Relaxed structures: bilayer Pb3As2Te6

The layers stand free in vacuum.

One layer alone (2 As, 3 Pb and 6 Te atoms), relaxed in r2SCAN+rVV10:
11
Lattice="4.311 0 0 -2.1555 3.7334 0 0 0 54" pbc="T T F"
Te 0 0 28.359
As 0 2.489 29.782
Te 2.156 1.244 31.549
Pb 0 0 33.556
Te 0 2.489 35.579
Pb 2.156 1.244 37.585
Te 0 0 39.591
Pb 0 2.489 41.614
Te 2.156 1.244 43.621
As 0 0 45.388
Te 0 2.489 46.811
